Relaxed surfaces of BiSb3Te6 (R-3m)

Miller indices refer to the conventional cell with roughly a = 8.8 Å, c = 33.1 Å. A slab's termination, or an adsorbate's site, needn't be the most stable one. Unless it was free, the lattice is the bulk crystal's, which may come from another functional.

A (0001) slab with CO added as an adsorbate (2 Bi, 1 C, 1 O, 6 Sb and 12 Te atoms), relaxed in r2SCAN+D4 with the first 12 atoms held:
22
Lattice="8.6374 0 0 -4.3187 7.4802 0 0 0 21.8687" pbc="T T F"
Te 0 2.417 5.987
Te 4.319 2.493 6.029
Te -2.226 6.272 5.987
Te 2.226 6.272 5.987
Sb 2.15 1.241 7.699
Sb 6.487 1.241 7.699
Bi 0 4.987 7.659
Sb 4.319 4.998 7.699
Te 0 0 9.684
Te 4.319 0 9.684
Te -2.159 3.74 9.684
Te 2.159 3.74 9.684
Sb 0 2.484 11.671
Bi 4.323 2.489 11.698
Sb -2.167 6.238 11.675
Sb 2.166 6.237 11.672
Te 0 4.986 13.325
Te 2.099 1.213 13.363
Te 6.543 1.209 13.367
Te 4.316 5.054 13.362
C -3.346 6.882 16.556
O 4.341 7.427 16.82

A (0001) slab (2 Bi, 6 Sb and 12 Te atoms), relaxed in HSE06+D4 with the first 12 atoms held:
20
Lattice="8.6374 0 0 -4.3187 7.4802 0 0 0 21.8687" pbc="T T F"
Te 0 2.417 5.987
Te 4.319 2.493 6.029
Te -2.226 6.272 5.987
Te 2.226 6.272 5.987
Sb 2.15 1.241 7.699
Sb 6.487 1.241 7.699
Bi 0 4.987 7.659
Sb 4.319 4.998 7.699
Te 0 0 9.684
Te 4.319 0 9.684
Te -2.159 3.74 9.684
Te 2.159 3.74 9.684
Sb 0 2.483 11.613
Sb -2.168 6.239 11.613
Sb 2.168 6.239 11.613
Bi 4.319 2.493 11.652
Te 0 4.987 13.23
Te 2.091 1.207 13.277
Te 6.547 1.207 13.277
Te 4.319 5.066 13.277

A (0001) slab with CO added as an adsorbate (2 Bi, 1 C, 1 O, 6 Sb and 12 Te atoms), relaxed in HSE06+D4 with the first 12 atoms held:
22
Lattice="8.6374 0 0 -4.3187 7.4802 0 0 0 21.8687" pbc="T T F"
Te 0 2.417 5.987
Te 4.319 2.493 6.029
Te -2.226 6.272 5.987
Te 2.226 6.272 5.987
Sb 2.15 1.241 7.699
Sb 6.487 1.241 7.699
Bi 0 4.987 7.659
Sb 4.319 4.998 7.699
Te 0 0 9.684
Te 4.319 0 9.684
Te -2.159 3.74 9.684
Te 2.159 3.74 9.684
Sb 0 2.484 11.611
Bi 4.323 2.491 11.641
Sb -2.168 6.239 11.613
Sb 2.168 6.238 11.611
Te 0 4.987 13.229
Te 2.093 1.211 13.269
Te 6.549 1.206 13.273
Te 4.316 5.062 13.268
C -3.358 6.909 16.396
O -4.29 7.446 16.721

A (0001) slab with N added as an adsorbate (2 Bi, 1 N, 6 Sb and 12 Te atoms, net moment 0.5 μB), relaxed in RPBE with the first 12 atoms held:
21
Lattice="8.6374 0 0 -4.3187 7.4802 0 0 0 21.9707" pbc="T T F"
Te 0 2.418 5.926
Te -2.225 6.271 5.926
Te 2.225 6.271 5.926
Te 4.319 2.493 5.972
Bi 0 4.987 7.646
Sb 2.151 1.242 7.687
Sb 6.487 1.242 7.687
Sb 4.319 4.997 7.687
Te 0 0 9.735
Te 4.319 0 9.735
Te -2.159 3.74 9.735
Te 2.159 3.74 9.735
Sb 0.055 2.429 11.709
Sb 2.252 6.228 11.696
Bi 4.373 2.463 11.766
Sb -2.143 6.228 12.135
Te 6.577 1.194 13.486
Te 2.074 1.329 13.569
Te 4.2 5.019 13.565
Te 0.55 4.671 13.835
N -1.151 5.664 13.843

A (0001) slab with N added as an adsorbate (2 Bi, 1 N, 6 Sb and 12 Te atoms, net moment 0.5 μB), relaxed in RPBE with the first 12 atoms held:
21
Lattice="8.6374 0 0 -4.3187 7.4802 0 0 0 21.9707" pbc="T T F"
Te 0 2.418 5.926
Te -2.225 6.271 5.926
Te 2.225 6.271 5.926
Te 4.319 2.493 5.972
Bi 0 4.987 7.646
Sb 2.151 1.242 7.687
Sb 6.487 1.242 7.687
Sb 4.319 4.997 7.687
Te 0 0 9.735
Te 4.319 0 9.735
Te -2.159 3.74 9.735
Te 2.159 3.74 9.735
N 0.005 6.234 11.341
Sb 0.002 2.25 11.637
Bi 4.322 2.509 11.938
Sb -1.875 5.917 12.316
Sb 1.886 5.918 12.313
Te 2.106 1.12 13.539
Te 6.535 1.115 13.537
Te 4.329 4.654 14.011
Te 0.008 4.613 14.088

A (0001) slab with N added as an adsorbate (2 Bi, 1 N, 6 Sb and 12 Te atoms), relaxed in RPBE with the first 12 atoms held:
21
Lattice="8.6374 0 0 -4.3187 7.4802 0 0 0 21.9707" pbc="T T F"
Te 0 2.418 5.926
Te -2.225 6.271 5.926
Te 2.225 6.271 5.926
Te 4.319 2.493 5.972
Bi 0 4.987 7.646
Sb 2.151 1.242 7.687
Sb 6.487 1.242 7.687
Sb 4.319 4.997 7.687
Te 0 0 9.735
Te 4.319 0 9.735
Te -2.159 3.74 9.735
Te 2.159 3.74 9.735
Bi 4.411 2.514 11.699
Sb 2.22 6.223 11.723
Sb -2.109 6.219 11.751
Sb 0.041 2.487 12.16
Te -0.014 5.104 13.508
Te 4.345 5.054 13.491
Te 6.41 1.174 13.577
Te 2.651 0.848 13.915
N 1.061 2.012 13.876

A (0001) slab with N added as an adsorbate (2 Bi, 1 N, 6 Sb and 12 Te atoms, net moment 0.5 μB), relaxed in RPBE with the first 12 atoms held:
21
Lattice="8.6374 0 0 -4.3187 7.4802 0 0 0 21.9707" pbc="T T F"
Te 0 2.418 5.926
Te -2.225 6.271 5.926
Te 2.225 6.271 5.926
Te 4.319 2.493 5.972
Bi 0 4.987 7.646
Sb 2.151 1.242 7.687
Sb 6.487 1.242 7.687
Sb 4.319 4.997 7.687
Te 0 0 9.735
Te 4.319 0 9.735
Te -2.159 3.74 9.735
Te 2.159 3.74 9.735
Sb 0.08 2.451 11.732
Sb -2.111 6.204 11.732
Sb 2.234 6.184 11.726
Bi 4.349 2.476 12.038
Te 0.037 4.965 13.44
Te 2.035 1.181 13.534
Te 4.312 5.129 13.533
Te 7.024 0.931 13.88
N 5.325 1.908 13.926

A (0001) slab (2 Bi, 6 Sb and 12 Te atoms), relaxed in RPBE with the first 12 atoms held:
20
Lattice="8.6374 0 0 -4.3187 7.4802 0 0 0 21.9707" pbc="T T F"
Te 0 2.418 5.926
Te -2.225 6.271 5.926
Te 2.225 6.271 5.926
Te 4.319 2.493 5.972
Bi 0 4.987 7.646
Sb 2.151 1.242 7.687
Sb 6.487 1.242 7.687
Sb 4.319 4.997 7.687
Te 0 0 9.735
Te 4.319 0 9.735
Te -2.159 3.74 9.735
Te 2.159 3.74 9.735
Sb 0.001 2.481 11.78
Bi 4.322 2.492 11.811
Sb -2.166 6.238 11.789
Sb 2.171 6.24 11.779
Te 2.1 1.212 13.524
Te 6.54 1.212 13.524
Te 0.001 4.988 13.477
Te 4.319 5.058 13.524

A (0001) slab with C added as an adsorbate (2 Bi, 1 C, 6 Sb and 12 Te atoms), relaxed in RPBE with the first 12 atoms held:
21
Lattice="8.6374 0 0 -4.3187 7.4802 0 0 0 21.9707" pbc="T T F"
Te 0 2.418 5.926
Te -2.225 6.271 5.926
Te 2.225 6.271 5.926
Te 4.319 2.493 5.972
Bi 0 4.987 7.646
Sb 2.151 1.242 7.687
Sb 6.487 1.242 7.687
Sb 4.319 4.997 7.687
Te 0 0 9.735
Te 4.319 0 9.735
Te -2.159 3.74 9.735
Te 2.159 3.74 9.735
Sb 2.316 6.224 11.746
Sb 0.093 2.358 11.757
Bi 4.372 2.466 11.752
Sb -2.075 6.184 11.945
Te 2.098 1.248 13.536
Te 6.582 1.187 13.498
Te 4.277 5.051 13.529
C -1.018 5.576 13.611
Te 0.647 4.608 14.069

A (0001) slab with C added as an adsorbate (2 Bi, 1 C, 6 Sb and 12 Te atoms, net moment 0.4 μB), relaxed in RPBE with the first 12 atoms held:
21
Lattice="8.6374 0 0 -4.3187 7.4802 0 0 0 21.9707" pbc="T T F"
Te 0 2.418 5.926
Te -2.225 6.271 5.926
Te 2.225 6.271 5.926
Te 4.319 2.493 5.972
Bi 0 4.987 7.646
Sb 2.151 1.242 7.687
Sb 6.487 1.242 7.687
Sb 4.319 4.997 7.687
Te 0 0 9.735
Te 4.319 0 9.735
Te -2.159 3.74 9.735
Te 2.159 3.74 9.735
Sb 2.186 6.266 11.642
Sb 0.13 2.436 11.745
Sb -2.064 6.339 11.775
Bi 4.474 2.653 11.989
Te 6.617 1.083 13.48
Te 2.189 1.338 13.513
C -1.345 5.429 13.549
Te 0.514 4.568 13.873
Te 5.34 4.869 14.13

A (0001) slab with C added as an adsorbate (2 Bi, 1 C, 6 Sb and 12 Te atoms, net moment 1 μB), relaxed in RPBE with the first 12 atoms held:
21
Lattice="8.6374 0 0 -4.3187 7.4802 0 0 0 21.9707" pbc="T T F"
Te 0 2.418 5.926
Te -2.225 6.271 5.926
Te 2.225 6.271 5.926
Te 4.319 2.493 5.972
Bi 0 4.987 7.646
Sb 2.151 1.242 7.687
Sb 6.487 1.242 7.687
Sb 4.319 4.997 7.687
Te 0 0 9.735
Te 4.319 0 9.735
Te -2.159 3.74 9.735
Te 2.159 3.74 9.735
C -0.006 6.286 11.395
Sb -0.004 2.264 11.61
Bi 4.315 2.478 12.013
Sb -1.882 5.911 12.432
Sb 1.867 5.904 12.433
Te 2.059 1.145 13.582
Te 6.571 1.141 13.579
Te 4.314 4.53 14.113
Te -0.01 4.58 14.183

A (0001) slab with C added as an adsorbate (2 Bi, 1 C, 6 Sb and 12 Te atoms, net moment 0.5 μB), relaxed in RPBE with the first 12 atoms held:
21
Lattice="8.6374 0 0 -4.3187 7.4802 0 0 0 21.9707" pbc="T T F"
Te 0 2.418 5.926
Te -2.225 6.271 5.926
Te 2.225 6.271 5.926
Te 4.319 2.493 5.972
Bi 0 4.987 7.646
Sb 2.151 1.242 7.687
Sb 6.487 1.242 7.687
Sb 4.319 4.997 7.687
Te 0 0 9.735
Te 4.319 0 9.735
Te -2.159 3.74 9.735
Te 2.159 3.74 9.735
Sb 2.143 6.197 11.62
Sb 0.094 2.366 11.759
Bi 4.271 2.389 11.797
Sb -2.16 6.034 11.993
Te 0.174 4.986 13.436
Te 2.062 1.068 13.544
C 5.428 2.273 13.707
Te 7.107 1.071 13.941
Te 5.025 4.283 14.161

A (0001) slab with C added as an adsorbate (2 Bi, 1 C, 6 Sb and 12 Te atoms), relaxed in RPBE with the first 12 atoms held:
21
Lattice="8.6374 0 0 -4.3187 7.4802 0 0 0 21.9707" pbc="T T F"
Te 0 2.418 5.926
Te -2.225 6.271 5.926
Te 2.225 6.271 5.926
Te 4.319 2.493 5.972
Bi 0 4.987 7.646
Sb 2.151 1.242 7.687
Sb 6.487 1.242 7.687
Sb 4.319 4.997 7.687
Te 0 0 9.735
Te 4.319 0 9.735
Te -2.159 3.74 9.735
Te 2.159 3.74 9.735
Sb -2.11 6.207 11.712
Sb 0.143 2.456 11.754
Sb 2.263 6.133 11.767
Bi 4.39 2.454 11.94
Te 0.051 4.956 13.439
Te 2.086 1.207 13.52
Te 4.319 5.069 13.524
C 5.411 1.877 13.811
Te 7.107 0.881 14.088

A (0001) slab (2 Bi, 6 Sb and 12 Te atoms), relaxed in r2SCAN+rVV10:
20
Lattice="8.6374 0 0 -4.3187 7.4802 0 0 0 21.8687" pbc="T T F"
Te 0 2.415 7.239
Te -2.227 6.273 7.239
Te 2.227 6.273 7.239
Te 4.319 2.493 7.284
Bi 0 4.987 8.914
Sb 2.15 1.241 8.952
Sb 6.487 1.241 8.952
Sb 4.319 4.998 8.952
Te 0 0 10.934
Te 4.319 0 10.934
Te -2.159 3.74 10.934
Te 2.159 3.74 10.934
Sb 0 2.483 12.917
Sb -2.169 6.239 12.917
Sb 2.169 6.239 12.917
Bi 4.319 2.493 12.954
Te 2.092 1.208 14.63
Te 6.546 1.208 14.63
Te 0 4.987 14.585
Te 4.319 5.065 14.63

A (0001) slab (4 Bi, 12 Sb and 24 Te atoms), relaxed in r2SCAN+rVV10 with the first 24 atoms held:
40
Lattice="8.6374 0 0 -4.3187 7.4802 0 0 0 32.3074" pbc="T T F"
Te 0 0 10.934
Te 4.319 0 10.934
Te -2.159 3.74 10.934
Te 2.159 3.74 10.934
Sb 0 2.482 12.919
Sb -2.169 6.239 12.919
Sb 2.169 6.239 12.919
Bi 4.319 2.493 12.96
Te 2.098 1.211 14.639
Te 6.539 1.211 14.639
Te 0 4.987 14.578
Te 4.319 5.057 14.639
Te 0 0 17.729
Te -2.098 3.775 17.669
Te 2.098 3.775 17.669
Te 0 7.41 17.669
Bi 4.319 2.493 19.347
Sb 0 2.505 19.388
Sb -2.149 6.228 19.388
Sb 2.149 6.228 19.388
Te 2.159 1.247 21.373
Te 6.478 1.247 21.373
Te 0 4.987 21.373
Te 4.319 4.987 21.373
Te 0 2.417 7.24
Te -2.225 6.272 7.24
Te 2.225 6.272 7.24
Te 4.319 2.493 7.286
Sb 2.149 1.241 8.949
Sb 6.488 1.241 8.949
Bi 0 4.987 8.911
Sb 4.319 4.999 8.949
Bi 0 0 23.397
Sb -2.149 3.746 23.359
Sb 2.149 3.746 23.359
Sb 0 7.469 23.359
Te 4.319 2.493 25.022
Te 0 2.57 25.067
Te -2.093 6.195 25.067
Te 2.093 6.195 25.067

A (0001) slab with O added as an adsorbate (2 Bi, 1 O, 6 Sb and 12 Te atoms), relaxed in RPBE with the first 12 atoms held:
21
Lattice="8.6374 0 0 -4.3187 7.4802 0 0 0 21.9707" pbc="T T F"
Te 0 2.418 5.926
Te -2.225 6.271 5.926
Te 2.225 6.271 5.926
Te 4.319 2.493 5.972
Bi 0 4.987 7.646
Sb 2.151 1.242 7.687
Sb 6.487 1.242 7.687
Sb 4.319 4.997 7.687
Te 0 0 9.735
Te 4.319 0 9.735
Te -2.159 3.74 9.735
Te 2.159 3.74 9.735
Bi 4.35 2.475 11.749
Sb 0.02 2.464 11.759
Sb 2.203 6.233 11.754
Sb -2.239 6.286 11.963
Te 6.552 1.208 13.519
Te 2.075 1.307 13.532
Te 4.228 5.023 13.532
O -1.146 5.695 13.651
Te 0.539 4.682 13.76

A (0001) slab with O added as an adsorbate (2 Bi, 1 O, 6 Sb and 12 Te atoms), relaxed in RPBE with the first 12 atoms held:
21
Lattice="8.6374 0 0 -4.3187 7.4802 0 0 0 21.9707" pbc="T T F"
Te 0 2.418 5.926
Te -2.225 6.271 5.926
Te 2.225 6.271 5.926
Te 4.319 2.493 5.972
Bi 0 4.987 7.646
Sb 2.151 1.242 7.687
Sb 6.487 1.242 7.687
Sb 4.319 4.997 7.687
Te 0 0 9.735
Te 4.319 0 9.735
Te -2.159 3.74 9.735
Te 2.159 3.74 9.735
Sb -2.149 6.223 11.716
Sb 0.042 2.457 11.792
Sb 2.179 6.237 11.799
Bi 4.252 2.547 11.88
Te 2.061 1.182 13.509
Te 0 4.977 13.479
Te 4.297 5.122 13.508
Te 7.004 0.953 13.817
O 5.358 1.989 13.762

A (0001) slab with O added as an adsorbate (2 Bi, 1 O, 6 Sb and 12 Te atoms), relaxed in RPBE with the first 12 atoms held:
21
Lattice="8.6374 0 0 -4.3187 7.4802 0 0 0 21.9707" pbc="T T F"
Te 0 2.418 5.926
Te -2.225 6.271 5.926
Te 2.225 6.271 5.926
Te 4.319 2.493 5.972
Bi 0 4.987 7.646
Sb 2.151 1.242 7.687
Sb 6.487 1.242 7.687
Sb 4.319 4.997 7.687
Te 0 0 9.735
Te 4.319 0 9.735
Te -2.159 3.74 9.735
Te 2.159 3.74 9.735
Sb -0.004 2.172 11.664
Bi 4.319 2.461 11.779
Sb -2.122 6.187 11.911
Sb 2.114 6.186 11.913
Te 2.089 1.161 13.526
Te 6.542 1.158 13.529
Te 4.315 5.013 13.573
Te -0.003 5.394 13.945
O -0.002 6.906 15.047
